Relaxed structures: Fm-3m Rh(111) on Imma SiB3(110)

15 cells of Rh(111) on 2 of SiB3(110), with [10-1] along [1-11]; the film is strained by +3.0% and −3.0% in the plane and +0.2% along its normal. The learned potential PET-MAD placed the film on the substrate, for up to three pairs of terminations. DFT then relaxed up to 6 Å on each side of the interface, with the rest of the substrate held and the rest of the film rigid, and the same atoms of each slab alone.

The strained slab of Fm-3m Rh(111) alone (Rh90), relaxed in r2SCAN+rVV10:
90
Lattice="3.0998 7.5344 0 -9.2995 7.5344 0 0 0 24" pbc="T T F"
Rh -0.823 2.09 6.599
Rh -2.473 4.101 6.599
Rh 0.211 4.604 6.598
Rh -6.814 5.608 6.598
Rh -4.13 6.109 6.598
Rh -1.441 6.613 6.598
Rh 1.244 7.113 6.598
Rh -8.469 7.617 6.598
Rh -5.78 8.12 6.598
Rh -3.096 8.62 6.598
Rh -0.408 9.124 6.599
Rh -7.435 10.129 6.599
Rh -4.746 10.631 6.598
Rh -2.06 11.134 6.599
Rh -6.401 12.64 6.598
Rh 0.651 1.617 8.738
Rh -3.689 3.124 8.738
Rh -1.002 3.627 8.737
Rh 1.683 4.129 8.738
Rh -5.343 5.133 8.738
Rh -2.657 5.635 8.737
Rh 0.029 6.138 8.738
Rh 2.717 6.641 8.737
Rh -6.995 7.144 8.737
Rh -4.309 7.646 8.737
Rh -1.622 8.148 8.738
Rh 1.063 8.648 8.738
Rh -5.961 9.656 8.737
Rh -3.276 10.157 8.738
Rh -4.93 12.165 8.737
Rh -0.568 0.638 10.901
Rh -2.222 2.647 10.901
Rh 0.464 3.148 10.9
Rh -3.875 4.656 10.9
Rh -1.188 5.158 10.901
Rh 1.499 5.662 10.901
Rh -5.527 6.665 10.901
Rh -2.841 7.168 10.9
Rh -0.156 7.669 10.901
Rh -7.18 8.675 10.9
Rh -4.494 9.177 10.901
Rh -1.809 9.68 10.9
Rh -6.148 11.186 10.9
Rh -3.462 11.688 10.9
Rh -5.114 13.698 10.9
Rh -0.757 2.161 13.101
Rh -2.41 4.17 13.101
Rh 0.276 4.673 13.101
Rh -6.75 5.677 13.101
Rh -4.063 6.18 13.101
Rh -1.377 6.682 13.101
Rh 1.31 7.184 13.101
Rh -8.403 7.686 13.101
Rh -5.716 8.189 13.101
Rh -3.03 8.691 13.101
Rh -0.343 9.193 13.101
Rh -7.37 10.198 13.101
Rh -4.683 10.7 13.101
Rh -1.997 11.203 13.101
Rh -6.337 12.709 13.101
Rh -3.626 3.193 15.264
Rh -0.94 3.695 15.264
Rh -5.279 5.202 15.264
Rh -2.593 5.705 15.264
Rh 0.094 6.207 15.264
Rh -6.933 7.211 15.264
Rh -4.246 7.714 15.264
Rh -1.56 8.216 15.264
Rh 1.127 8.718 15.264
Rh -8.586 9.221 15.264
Rh -5.899 9.723 15.264
Rh -3.213 10.225 15.264
Rh -7.553 11.732 15.264
Rh -4.866 12.234 15.264
Rh -6.519 14.243 15.264
Rh -0.507 0.704 17.402
Rh -2.16 2.713 17.402
Rh 0.527 3.216 17.402
Rh -3.813 4.723 17.402
Rh -1.127 5.225 17.402
Rh 1.56 5.727 17.402
Rh -5.466 6.732 17.402
Rh -2.78 7.234 17.402
Rh -0.093 7.736 17.402
Rh -7.12 8.741 17.402
Rh -4.433 9.243 17.402
Rh -1.747 9.745 17.402
Rh -6.086 11.252 17.402
Rh -3.4 11.755 17.402
Rh -5.053 13.764 17.402
